Relaxed point defects in LaPZn2N4 (P3121)

Each is one defect in a periodic cell, named by the atoms that it adds and removes. Nearby atoms may have rearranged, and its site needn't be the most stable one. Unless it was free, the lattice is the bulk crystal's, which may come from another functional.

N in place of one Zn atom (La12N49P12Zn23, charge +3), loosely relaxed in r2SCAN:
96
Lattice="10.2719 0 0 5.136 8.8957 0 0 0 12.6761" pbc="T T T"
La 14.319 7.036 0.025
La 11.481 2.766 0.134
N 3.881 2.123 0.489
N 9.091 2.175 0.78
N 11.697 6.616 0.794
N 6.611 6.682 0.779
Zn 4.456 4.204 1.131
Zn 12.1 8.57 1.085
Zn 9.286 4.152 1.16
Zn 6.92 8.578 1.207
N 5.985 1.128 2.006
N 6.302 4.218 1.985
N 8.826 8.605 2.017
N 13.978 8.629 2.027
N 0.883 1.127 2.143
P 4.372 1.165 2.065
P 9.494 1.249 2.104
N 11.366 4.223 2.089
P 6.962 5.741 2.113
P 12.083 5.718 2.13
N 3.458 5.528 2.184
N 8.595 5.579 2.231
Zn 1.885 2.72 3.139
Zn 7.035 2.72 3.051
Zn 9.628 7.141 3.129
Zn 4.458 7.161 3.141
N 3.801 2.136 3.221
N 8.91 2.031 3.425
N 6.346 6.518 3.431
N 11.522 6.541 3.441
La 7.295 0.008 4.245
La 4.731 4.472 4.231
La 9.856 4.459 4.255
La 7.277 8.886 4.269
N 6.376 2.416 4.966
N 11.538 2.37 5.035
N 14.096 6.833 5.048
N 8.945 6.853 5.008
Zn 9.649 1.726 5.313
Zn 4.516 1.766 5.343
Zn 7.079 6.161 5.322
Zn 12.208 6.19 5.341
N 3.519 3.363 6.209
P 1.884 3.194 6.338
P 6.999 3.176 6.307
N 8.65 3.35 6.253
P 9.566 7.642 6.319
N 6.103 7.798 6.265
N 11.209 7.806 6.251
N 8.913 0.237 6.426
N 3.746 0.263 6.371
N 6.326 4.685 6.438
N 11.458 4.696 6.417
P 4.456 7.62 6.354
Zn 1.855 0.333 7.308
Zn 7.016 0.261 7.338
Zn 9.566 4.766 7.345
Zn 4.405 4.702 7.36
N 6.632 2.23 7.611
N 9.166 6.736 7.645
N 1.536 2.287 7.685
N 4.134 6.685 7.698
La 9.191 1.882 8.387
La 6.701 6.269 8.403
La 4.161 1.715 8.495
La 11.828 6.286 8.454
N 12.797 8.668 9.223
N 4.908 4.098 9.292
N 10.182 4.359 9.282
N 7.623 8.788 9.252
Zn 6.568 2.936 9.509
Zn 11.629 3.005 9.532
Zn 9.148 7.437 9.55
Zn 14.358 7.511 9.541
N 5.738 1.296 10.409
P 1.471 0.122 10.472
N 10.776 1.417 10.477
N 13.251 5.481 10.54
N 8.182 5.809 10.45
P 11.781 8.862 10.526
N 8.197 3.113 10.609
P 9.141 4.464 10.563
N 10.806 7.51 10.625
P 4.128 4.355 10.674
N 5.716 7.677 10.783
N 3.177 2.699 10.969
Zn 9.069 1.402 11.517
Zn 11.634 5.847 11.583
Zn 6.582 5.912 11.591
N 7.635 0.062 11.862
N 2.644 0.552 11.907
N 3.353 1.727 11.94
N 5.104 4.573 11.928
N 10.048 4.615 11.942
La 6.571 2.488 12.516
La 9.252 7.056 12.666

N in place of one Zn atom (La12N49P12Zn23, charge -1), loosely relaxed in r2SCAN:
96
Lattice="10.2719 0 0 5.136 8.8957 0 0 0 12.6761" pbc="T T T"
N 9.19 2.164 0.78
N 6.573 6.568 0.807
N 11.753 6.633 0.785
N 3.957 1.974 0.902
Zn 9.581 4.132 1.024
Zn 4.416 4.186 1.104
Zn 12.13 8.579 1.093
Zn 6.82 8.509 1.211
N 6.277 4.129 1.992
N 11.476 4.174 1.982
N 14.02 8.636 2.021
P 9.559 1.261 2.102
P 6.984 5.637 2.101
P 12.129 5.687 2.091
N 6.054 1.026 2.218
N 3.503 5.531 2.2
N 8.623 5.469 2.187
N 8.826 8.578 2.178
N 0.919 1.063 2.271
P 4.438 1.115 2.334
Zn 1.928 2.684 3.068
Zn 7.065 2.689 3.072
Zn 4.513 7.135 3.086
Zn 9.621 7.074 3.138
N 8.931 2.031 3.426
N 6.379 6.422 3.434
N 11.519 6.46 3.424
N 3.827 2.03 3.521
La 4.731 4.434 4.247
La 9.898 4.411 4.185
La 12.472 8.886 4.235
La 2.158 0.004 4.293
N 6.377 2.417 5.003
N 11.527 2.425 4.995
N 8.95 6.846 5.041
N 14.094 6.864 5
Zn 9.651 1.744 5.329
Zn 7.084 6.172 5.331
Zn 12.209 6.182 5.329
Zn 4.516 1.766 5.481
N 8.642 3.382 6.212
N 11.202 7.823 6.245
P 1.846 3.197 6.339
P 7 3.209 6.311
N 3.486 3.378 6.284
P 4.426 7.643 6.331
N 6.074 7.815 6.277
N 8.884 0.261 6.401
N 6.312 4.712 6.414
N 11.441 4.712 6.417
P 9.556 7.65 6.353
N 3.735 0.255 6.463
Zn 6.949 0.335 7.327
Zn 9.523 4.785 7.303
Zn 1.859 0.329 7.378
Zn 4.414 4.737 7.362
N 1.403 2.267 7.624
N 6.633 2.303 7.631
N 4.039 6.716 7.634
N 9.179 6.736 7.669
La 9.18 1.877 8.432
La 11.766 6.336 8.442
La 6.627 6.334 8.46
La 4.04 1.857 8.724
N 10.075 4.355 9.205
N 12.752 8.746 9.188
N 5.035 4.385 9.264
N 7.576 8.775 9.314
Zn 6.572 3.086 9.493
Zn 11.589 3.106 9.459
Zn 14.236 7.492 9.523
Zn 9.092 7.483 9.561
N 5.772 1.415 10.347
N 10.73 1.353 10.432
P 6.619 0.05 10.491
N 2.932 3.267 10.483
P 3.968 4.509 10.528
N 8.177 5.837 10.503
N 13.345 5.903 10.497
P 9.149 4.493 10.563
N 5.588 7.541 10.61
N 10.761 7.614 10.604
P 6.535 8.893 10.591
N 8.175 3.161 10.67
Zn 11.638 5.92 11.549
Zn 9.11 1.467 11.578
Zn 6.518 5.846 11.586
N 7.586 0.143 11.847
N 10.174 4.603 11.837
N 4.936 4.543 11.885
N 2.201 0.065 12.019
N 4.055 1.282 12.486
La 1.665 2.523 12.482
La 6.514 2.475 12.49
La 14.321 7.048 12.625
La 9.19 7.259 12.643

N in place of one Zn atom (La12N49P12Zn23, charge -3), loosely relaxed in r2SCAN:
96
Lattice="10.2719 0 0 5.136 8.8957 0 0 0 12.6761" pbc="T T T"
N 9.258 2.167 0.801
N 11.772 6.637 0.784
N 6.54 6.579 0.851
N 3.892 2.268 1.029
Zn 9.553 4.192 1.006
Zn 12.156 8.595 1.115
Zn 4.374 4.186 1.185
Zn 6.843 8.502 1.231
N 11.457 4.206 2.043
P 9.565 1.267 2.123
N 6.249 4.174 2.063
P 6.972 5.66 2.139
P 12.119 5.718 2.115
N 14.007 8.649 2.051
N 8.811 8.665 2.076
N 6.01 1.054 2.184
P 4.354 1.284 2.223
N 3.486 5.573 2.247
N 0.915 1.045 2.329
N 8.598 5.452 2.252
Zn 7.057 2.684 3.02
Zn 9.583 7.11 3.013
Zn 1.953 2.697 3.096
Zn 4.514 7.154 3.118
N 8.913 2.041 3.437
N 11.49 6.523 3.422
N 6.378 6.469 3.472
N 3.812 1.971 3.618
La 7.283 0.011 4.214
La 4.737 4.421 4.248
La 9.868 4.437 4.163
La 2.194 0.023 4.286
N 6.377 2.397 5.016
N 11.51 2.407 5.019
N 8.95 6.891 5.009
N 14.079 6.854 5.008
Zn 9.639 1.741 5.32
Zn 12.185 6.198 5.315
Zn 7.075 6.196 5.353
Zn 4.507 1.76 5.541
N 8.638 3.37 6.205
P 7.002 3.188 6.317
P 12.107 3.191 6.343
N 3.465 3.388 6.257
P 4.422 7.625 6.33
P 9.545 7.65 6.35
N 6.069 7.807 6.293
N 11.195 7.81 6.271
N 8.882 0.243 6.395
N 6.317 4.693 6.425
N 11.424 4.707 6.404
N 3.738 0.247 6.53
Zn 6.962 0.324 7.322
Zn 9.517 4.757 7.299
Zn 1.857 0.328 7.389
Zn 4.422 4.666 7.378
N 6.647 2.284 7.644
N 4.056 6.664 7.621
N 9.16 6.696 7.634
N 1.423 2.28 7.656
La 9.193 1.864 8.431
La 11.813 6.245 8.415
La 6.624 6.306 8.477
La 3.963 1.766 8.958
N 12.875 8.729 9.144
N 10.064 4.344 9.197
N 4.996 4.324 9.299
N 7.522 8.698 9.321
Zn 6.572 3.09 9.476
Zn 11.545 3.076 9.543
Zn 9.114 7.419 9.487
Zn 14.282 7.418 9.5
N 5.868 1.236 10.274
N 10.667 1.315 10.39
P 11.922 8.78 10.449
N 8.201 5.845 10.5
N 13.318 5.897 10.483
N 10.884 7.496 10.462
N 8.146 3.159 10.645
N 2.883 3.297 10.58
P 3.945 4.522 10.576
P 9.142 4.48 10.571
N 5.576 7.485 10.62
P 6.471 8.867 10.609
N 4.749 1.059 11.223
Zn 9.044 1.54 11.606
Zn 11.609 5.862 11.592
Zn 6.584 5.869 11.651
N 7.641 0.045 11.833
N 10.187 4.522 11.822
N 4.912 4.617 11.919
N 2.107 0.116 12.013
La 9.28 7.786 12.395
La 6.174 2.408 12.48
La 1.683 2.465 12.598
La 4.075 7.025 12.656

N in place of one Zn atom (La12N49P12Zn23, charge +2, atomic moments summing to 0.8 μB), loosely relaxed in r2SCAN:
96
Lattice="10.2719 0 0 5.136 8.8957 0 0 0 12.6761" pbc="T T T"
La 9.244 6.945 0.047
N 4.105 1.556 0.344
N 9.16 2.162 0.781
N 6.608 6.596 0.795
N 11.729 6.612 0.787
Zn 9.508 4.086 1.128
Zn 4.537 4.39 1.125
Zn 12.105 8.56 1.104
Zn 6.889 8.51 1.253
N 6.318 4.165 1.993
N 11.441 4.189 2.001
N 13.99 8.63 2.036
P 4.372 1.071 2.082
N 5.998 1.062 2.089
P 9.533 1.248 2.106
P 6.998 5.678 2.121
P 12.108 5.698 2.113
N 8.813 8.51 2.131
N 0.9 1.073 2.218
N 3.481 5.55 2.225
N 8.634 5.492 2.203
Zn 1.889 2.687 3.07
Zn 7.039 2.683 3.073
Zn 4.503 7.159 3.133
N 3.8 2.133 3.152
Zn 9.63 7.084 3.187
N 8.914 2.032 3.424
N 6.378 6.462 3.434
N 11.518 6.479 3.439
La 4.713 4.436 4.228
La 9.872 4.419 4.237
La 12.44 8.886 4.238
La 2.156 0.003 4.286
N 6.36 2.412 4.991
N 11.533 2.405 5
N 14.092 6.858 5.031
N 8.94 6.844 5.056
Zn 9.645 1.727 5.315
Zn 7.062 6.184 5.332
Zn 12.21 6.182 5.335
Zn 4.547 1.765 5.491
N 8.629 3.359 6.239
P 1.848 3.192 6.335
P 6.982 3.204 6.315
N 3.492 3.364 6.261
P 4.428 7.655 6.345
N 6.077 7.821 6.279
N 11.203 7.813 6.265
N 3.734 0.268 6.437
N 8.879 0.267 6.413
N 6.308 4.71 6.422
N 11.44 4.703 6.424
P 9.556 7.652 6.358
Zn 6.963 0.324 7.33
Zn 4.415 4.749 7.347
Zn 9.515 4.786 7.31
Zn 1.862 0.331 7.356
N 6.6 2.282 7.635
N 1.436 2.274 7.65
N 4.063 6.737 7.672
N 9.176 6.747 7.685
La 9.184 1.885 8.422
La 6.649 6.313 8.43
La 11.783 6.319 8.422
La 4.019 1.901 8.667
N 10.09 4.356 9.221
N 12.757 8.75 9.215
N 5.012 4.36 9.272
N 7.623 8.801 9.312
Zn 6.575 3.12 9.481
Zn 11.611 3.119 9.49
Zn 14.294 7.495 9.549
Zn 9.115 7.451 9.587
N 5.822 1.352 10.289
P 1.444 0.044 10.533
N 10.803 1.388 10.529
N 8.176 5.813 10.51
N 13.379 5.92 10.511
P 11.794 8.859 10.54
N 8.18 3.125 10.644
N 2.919 3.28 10.585
P 3.977 4.51 10.558
P 9.142 4.469 10.561
N 5.665 7.611 10.728
N 10.764 7.587 10.661
Zn 11.679 5.903 11.536
Zn 9.098 1.463 11.573
Zn 6.515 5.847 11.583
N 7.604 0.122 11.876
N 3.577 0.987 11.948
N 4.964 4.537 11.902
N 10.145 4.595 11.878
N 2.441 0.246 12.062
La 6.559 2.52 12.565
La 11.79 2.716 12.602
La 14.323 7.115 12.658

N in place of one Zn atom (La12N49P12Zn23, charge -2, atomic moments summing to 0.7 μB), loosely relaxed in r2SCAN:
96
Lattice="10.2719 0 0 5.136 8.8957 0 0 0 12.6761" pbc="T T T"
N 9.214 2.162 0.795
N 6.582 6.571 0.808
N 11.762 6.637 0.787
Zn 9.626 4.127 1.01
N 3.976 2.139 1.058
Zn 4.427 4.19 1.146
Zn 12.129 8.597 1.096
Zn 6.816 8.517 1.203
N 6.293 4.155 2.029
N 11.489 4.183 1.997
N 14.026 8.64 2.02
P 9.57 1.262 2.109
P 7.003 5.651 2.107
P 12.134 5.698 2.101
N 8.644 5.486 2.178
N 3.506 5.556 2.21
N 8.83 8.609 2.165
N 6.055 1.004 2.283
N 0.927 1.053 2.295
P 4.434 1.161 2.345
Zn 7.076 2.681 3.05
Zn 1.948 2.688 3.064
Zn 4.53 7.143 3.081
Zn 9.62 7.086 3.121
N 8.938 2.034 3.434
N 6.4 6.451 3.437
N 11.52 6.475 3.43
N 3.823 2.001 3.593
La 4.749 4.432 4.24
La 9.894 4.417 4.164
La 12.479 8.886 4.225
La 2.159 0.015 4.286
N 6.381 2.415 4.996
N 11.522 2.429 4.995
N 8.95 6.855 5.035
N 14.1 6.862 4.99
Zn 9.649 1.749 5.332
Zn 7.08 6.185 5.334
Zn 12.209 6.187 5.33
Zn 4.522 1.761 5.501
N 8.639 3.383 6.199
N 11.197 7.818 6.246
P 7 3.205 6.3
P 12.109 3.197 6.336
N 3.479 3.369 6.293
P 4.424 7.635 6.323
N 6.07 7.809 6.273
N 8.886 0.255 6.399
N 6.307 4.707 6.401
N 11.437 4.713 6.414
P 9.552 7.649 6.352
N 3.734 0.252 6.485
Zn 6.956 0.327 7.321
Zn 9.519 4.773 7.297
Zn 1.848 0.319 7.385
Zn 4.41 4.73 7.358
N 1.393 2.264 7.62
N 6.635 2.298 7.616
N 4.028 6.697 7.614
N 9.179 6.726 7.663
La 9.167 1.859 8.447
La 11.757 6.321 8.445
La 6.621 6.319 8.46
La 4.04 1.836 8.72
N 10.071 4.345 9.195
N 12.753 8.715 9.168
N 5.029 4.38 9.263
N 7.537 8.744 9.302
Zn 6.566 3.074 9.48
Zn 11.571 3.073 9.476
Zn 14.219 7.454 9.499
Zn 9.076 7.474 9.556
N 5.766 1.382 10.273
N 10.705 1.33 10.414
P 6.622 0.038 10.469
N 2.941 3.253 10.464
P 3.961 4.511 10.526
N 8.17 5.83 10.488
N 13.309 5.883 10.479
N 8.168 3.155 10.645
P 9.141 4.487 10.558
N 5.558 7.493 10.577
N 10.757 7.603 10.592
P 6.494 8.856 10.589
Zn 9.095 1.51 11.596
Zn 6.519 5.845 11.59
Zn 11.617 5.915 11.558
N 7.577 0.142 11.833
N 10.17 4.595 11.824
N 4.905 4.574 11.894
N 2.158 0.036 11.987
La 1.789 2.441 12.477
La 6.399 2.442 12.48
N 4.227 1.449 12.553
La 14.316 7.055 12.624
La 9.185 7.322 12.635

La in place of one N atom (La13N47P12Zn24, charge +2), loosely relaxed in r2SCAN:
96
Lattice="10.2719 0 0 5.136 8.8957 0 0 0 12.6761" pbc="T T T"
La 14.328 7.071 0.004
La 7.004 2.605 0.229
La 9.143 6.589 0.247
N 9.288 2.048 0.774
N 4.02 2.136 0.753
N 6.565 6.466 0.836
N 11.754 6.558 0.777
Zn 6.875 8.497 1.071
Zn 12.021 8.511 1.091
Zn 9.652 3.956 1.239
Zn 4.413 4.128 1.177
N 8.931 8.581 1.933
N 11.498 4.115 1.997
N 13.982 8.582 2.042
P 4.451 1.208 2.1
N 6.253 4.094 2.101
P 12.142 5.644 2.101
N 6.088 1.068 2.173
P 9.576 1.156 2.156
N 3.503 5.506 2.209
P 6.933 5.596 2.173
N 0.921 0.965 2.325
N 8.592 5.365 2.256
Zn 1.932 2.636 3.102
Zn 4.5 7.115 3.114
Zn 7.051 2.671 3.221
Zn 9.662 7.164 3.157
N 3.818 1.976 3.399
N 8.937 2.021 3.41
N 11.505 6.416 3.419
N 6.366 6.42 3.466
La 12.443 8.85 4.217
La 7.288 8.852 4.232
La 4.701 4.427 4.255
La 9.893 4.423 4.272
N 6.356 2.378 5.042
N 11.507 2.401 5.006
N 8.937 6.853 4.994
N 14.074 6.854 4.999
Zn 4.492 1.702 5.31
Zn 9.633 1.717 5.309
Zn 7.067 6.166 5.35
Zn 12.211 6.159 5.319
N 3.485 3.347 6.239
N 8.605 3.366 6.232
N 11.188 7.799 6.232
P 1.839 3.181 6.325
P 6.96 3.203 6.335
P 9.544 7.639 6.312
P 14.665 7.652 6.317
N 6.044 7.815 6.264
N 3.738 0.25 6.419
N 8.842 0.262 6.391
N 6.277 4.707 6.414
N 11.437 4.693 6.421
Zn 1.842 0.307 7.332
Zn 6.916 0.334 7.3
Zn 9.502 4.749 7.326
Zn 4.357 4.783 7.291
N 1.469 2.264 7.643
N 3.99 6.738 7.625
N 9.146 6.696 7.606
N 6.579 2.304 7.661
La 4.042 1.905 8.386
La 9.142 1.883 8.373
La 6.561 6.329 8.414
La 11.733 6.322 8.376
N 10.103 4.343 9.239
N 4.951 4.397 9.198
N 12.641 8.805 9.214
N 7.614 8.776 9.28
Zn 11.589 3.022 9.508
Zn 6.532 3.09 9.535
Zn 9.079 7.323 9.464
Zn 14.164 7.542 9.491
N 10.646 1.35 10.327
P 3.895 4.626 10.434
N 13.224 5.929 10.402
P 1.335 0.027 10.533
P 6.583 0.059 10.55
N 5.631 1.44 10.469
N 8.173 5.782 10.52
N 2.968 3.239 10.58
P 9.135 4.424 10.566
N 5.547 7.539 10.553
N 8.157 3.103 10.663
N 10.669 7.651 10.665
Zn 9.083 1.348 11.46
Zn 6.476 5.893 11.53
Zn 11.601 5.906 11.535
Zn 4.621 2.717 11.595
La 3.724 0.256 11.697
N 4.875 4.662 11.821
N 7.548 0.143 11.881
N 10.129 4.504 11.901
La 1.475 2.451 12.621

La in place of one N atom (La13N47P12Zn24, charge +4), loosely relaxed in r2SCAN:
96
Lattice="10.2719 0 0 5.136 8.8957 0 0 0 12.6761" pbc="T T T"
La 6.993 2.604 0.207
La 9.216 6.438 0.206
N 9.273 2.049 0.747
N 3.994 2.149 0.738
N 6.64 6.509 0.769
N 11.752 6.547 0.762
Zn 12.04 8.507 1.1
Zn 4.41 4.135 1.178
Zn 6.898 8.373 1.346
Zn 9.588 3.885 1.392
N 8.946 8.569 1.768
N 11.476 4.128 2.017
N 13.989 8.578 2.021
N 6.071 1.071 2.145
P 9.573 1.15 2.115
P 4.436 1.208 2.068
N 6.255 4.133 2.072
P 12.129 5.657 2.109
N 0.945 0.992 2.209
N 3.491 5.506 2.213
P 6.944 5.624 2.151
N 8.591 5.373 2.269
Zn 1.929 2.637 3.099
Zn 4.481 7.119 3.114
Zn 9.62 7.182 3.129
Zn 7.052 2.682 3.203
N 3.791 1.906 3.392
N 8.962 2.032 3.373
N 6.384 6.502 3.411
N 11.49 6.456 3.408
La 12.437 8.859 4.218
La 4.693 4.428 4.251
La 9.903 4.459 4.317
La 2.11 0.005 4.351
N 6.357 2.386 5.023
N 11.496 2.394 5.002
N 8.91 6.907 4.98
N 14.092 6.855 5
Zn 4.502 1.7 5.313
Zn 9.604 1.739 5.301
Zn 7.055 6.177 5.321
Zn 12.219 6.175 5.312
N 3.483 3.345 6.218
N 8.601 3.372 6.229
N 11.179 7.805 6.227
P 1.84 3.177 6.319
P 6.956 3.209 6.323
P 9.536 7.655 6.316
P 14.661 7.66 6.327
N 6.048 7.824 6.316
N 8.833 0.268 6.384
N 6.27 4.717 6.387
N 11.44 4.694 6.412
N 3.727 0.264 6.453
Zn 6.901 0.342 7.295
Zn 9.491 4.749 7.335
Zn 4.341 4.787 7.271
Zn 1.846 0.306 7.417
N 1.478 2.262 7.646
N 3.98 6.737 7.625
N 9.134 6.701 7.606
N 6.572 2.31 7.651
La 4.049 1.927 8.388
La 9.152 1.871 8.364
La 6.557 6.291 8.398
La 11.74 6.315 8.35
N 10.104 4.317 9.215
N 4.95 4.386 9.187
N 12.631 8.806 9.207
Zn 11.597 3.009 9.501
Zn 6.533 3.073 9.528
Zn 9.083 7.301 9.472
Zn 14.164 7.549 9.474
N 7.678 8.813 9.459
N 10.693 1.344 10.392
P 3.897 4.633 10.421
N 13.235 5.94 10.384
N 5.603 1.414 10.495
P 9.143 4.393 10.538
N 8.188 5.755 10.522
P 6.604 0.046 10.552
N 8.162 3.076 10.646
N 2.952 3.261 10.591
N 5.531 7.517 10.567
P 6.448 8.881 10.619
N 10.674 7.643 10.709
Zn 9.082 1.358 11.453
Zn 6.476 5.868 11.499
Zn 11.636 5.891 11.507
Zn 4.592 2.739 11.594
La 3.857 0.226 11.728
N 4.877 4.671 11.815
N 7.557 0.139 11.882
N 10.157 4.467 11.867
La 11.704 2.587 12.628
La 14.301 7.046 12.663

La in place of one N atom (La13N47P12Zn24, charge +6), loosely relaxed in r2SCAN:
96
Lattice="10.2719 0 0 5.136 8.8957 0 0 0 12.6761" pbc="T T T"
La 11.734 2.749 0.038
La 14.282 7.027 0.021
La 7.012 2.585 0.244
La 9.243 6.468 0.198
N 3.975 2.142 0.735
N 9.298 2.073 0.744
N 6.655 6.518 0.726
N 11.767 6.543 0.765
Zn 12.032 8.51 1.107
Zn 4.419 4.134 1.197
Zn 9.551 3.893 1.454
Zn 6.889 8.31 1.48
N 8.946 8.573 1.77
N 14 8.588 2.016
N 6.069 1.084 2.139
P 4.433 1.21 2.07
P 9.587 1.158 2.107
N 11.463 4.147 2.061
N 6.261 4.151 2.074
P 6.955 5.637 2.131
P 12.131 5.673 2.128
N 0.965 1.007 2.185
N 3.495 5.512 2.216
N 8.595 5.4 2.274
Zn 1.924 2.643 3.134
Zn 4.474 7.131 3.132
Zn 9.63 7.187 3.134
Zn 7.054 2.688 3.212
N 3.793 1.915 3.396
N 8.978 2.052 3.362
N 11.499 6.478 3.417
N 6.399 6.567 3.36
La 12.433 8.864 4.221
La 2.141 0.013 4.337
La 4.678 4.424 4.251
La 9.898 4.471 4.335
N 6.365 2.368 5.027
N 11.498 2.374 5.023
N 14.093 6.85 5.009
N 8.912 6.907 4.985
Zn 4.509 1.698 5.306
Zn 9.603 1.728 5.292
Zn 7.047 6.185 5.272
Zn 12.22 6.178 5.308
N 3.482 3.337 6.228
N 8.604 3.358 6.247
N 11.178 7.804 6.232
P 1.84 3.172 6.327
P 6.956 3.201 6.316
P 9.537 7.653 6.319
P 14.663 7.66 6.33
N 6.053 7.808 6.303
N 8.842 0.269 6.401
N 6.268 4.712 6.35
N 11.443 4.688 6.416
N 3.728 0.265 6.46
Zn 6.9 0.335 7.299
Zn 1.819 0.351 7.268
Zn 9.498 4.746 7.326
Zn 4.317 4.794 7.26
N 3.998 6.735 7.633
N 9.138 6.698 7.615
N 1.475 2.255 7.668
N 6.577 2.316 7.661
La 9.119 1.901 8.349
La 6.594 6.204 8.322
La 11.732 6.304 8.316
La 4.076 1.938 8.362
N 10.104 4.3 9.209
N 4.953 4.375 9.18
N 12.589 8.798 9.229
Zn 11.631 3.064 9.493
Zn 9.119 7.22 9.499
Zn 14.091 7.508 9.467
N 7.697 8.777 9.468
Zn 6.534 3.066 9.553
P 6.278 8.83 10.174
P 3.898 4.619 10.413
N 13.221 5.919 10.371
N 10.819 1.34 10.549
N 5.559 1.392 10.55
P 9.149 4.377 10.539
N 8.174 5.726 10.503
N 5.544 7.491 10.526
P 6.58 0.045 10.591
N 8.184 3.045 10.643
N 2.973 3.233 10.6
N 10.615 7.677 10.795
Zn 9.099 1.366 11.496
Zn 6.501 5.778 11.505
Zn 11.633 5.906 11.496
Zn 4.633 2.762 11.63
La 3.726 0.287 11.698
N 4.868 4.69 11.814
N 7.575 0.132 11.89
N 10.165 4.483 11.855

La in place of one N atom (La13N47P12Zn24, charge -2), loosely relaxed in r2SCAN:
96
Lattice="10.2719 0 0 5.136 8.8957 0 0 0 12.6761" pbc="T T T"
La 6.694 2.532 0.006
La 9.253 7.032 0.049
N 4.066 2.146 0.791
N 6.608 6.61 0.801
N 11.771 6.641 0.818
N 9.127 2.199 0.851
Zn 4.411 4.123 1.065
Zn 9.557 4.132 1.135
Zn 6.973 8.567 1.116
Zn 12.09 8.576 1.147
N 6.321 4.199 2.027
N 11.474 4.192 2.005
N 14.012 8.643 2.047
P 4.429 1.251 2.121
P 9.55 1.258 2.129
P 7.001 5.701 2.116
P 12.157 5.696 2.103
N 8.884 8.634 2.089
N 0.926 1.071 2.189
N 6.066 1.066 2.245
N 3.531 5.537 2.164
N 8.644 5.534 2.219
Zn 1.939 2.703 3.05
Zn 7.097 2.713 3.075
Zn 9.672 7.142 3.137
Zn 4.519 7.161 3.092
N 3.797 2.062 3.41
N 6.401 6.509 3.424
N 11.555 6.468 3.438
N 8.962 2.019 3.469
La 2.181 0.017 4.169
La 7.332 0.028 4.244
La 9.906 4.413 4.194
La 4.728 4.453 4.173
N 6.348 2.426 4.917
N 11.513 2.401 4.982
N 8.995 6.839 5.029
N 14.113 6.851 5
Zn 4.499 1.794 5.3
Zn 7.082 6.205 5.314
Zn 12.229 6.177 5.337
Zn 9.647 1.758 5.41
N 8.554 3.436 6.123
P 6.898 3.229 6.236
N 3.472 3.383 6.201
N 6.097 7.82 6.227
N 11.282 7.817 6.229
N 3.85 0.285 6.327
P 1.839 3.185 6.311
N 6.21 4.723 6.294
P 4.447 7.635 6.312
P 9.648 7.674 6.299
N 8.91 0.249 6.423
N 11.401 4.688 6.396
Zn 2.108 0.233 7.192
Zn 9.403 4.942 7.22
Zn 4.37 4.782 7.285
Zn 7.062 0.328 7.388
N 6.471 2.285 7.536
N 1.494 2.235 7.615
N 4.053 6.721 7.634
N 9.26 6.833 7.648
La 11.72 6.273 8.445
La 4.065 1.923 8.474
La 8.725 2.641 8.505
La 6.755 6.198 8.468
La 10.291 0.422 8.913
N 4.828 4.332 9.203
N 7.71 8.692 9.239
N 10.16 4.518 9.31
N 12.785 8.732 9.29
Zn 11.511 2.951 9.608
Zn 14.184 7.097 9.621
Zn 9.19 7.487 9.582
Zn 6.415 3.319 9.689
N 5.663 1.386 10.425
P 6.614 0.024 10.577
P 3.954 4.385 10.592
N 13.265 5.713 10.582
N 8.271 5.931 10.627
N 5.742 7.361 10.59
N 3.016 3.045 10.667
P 9.181 4.573 10.665
N 10.809 7.57 10.657
P 6.766 8.785 10.673
N 8.146 3.275 10.809
Zn 9.204 1.311 11.577
Zn 4.026 1.442 11.576
Zn 6.552 5.791 11.602
Zn 11.658 5.896 11.622
N 5.025 4.498 11.844
N 2.632 0.019 11.951
N 7.492 0.182 11.951
N 10.179 4.624 11.966
La 11.675 2.481 12.56
La 4.113 7.124 12.653
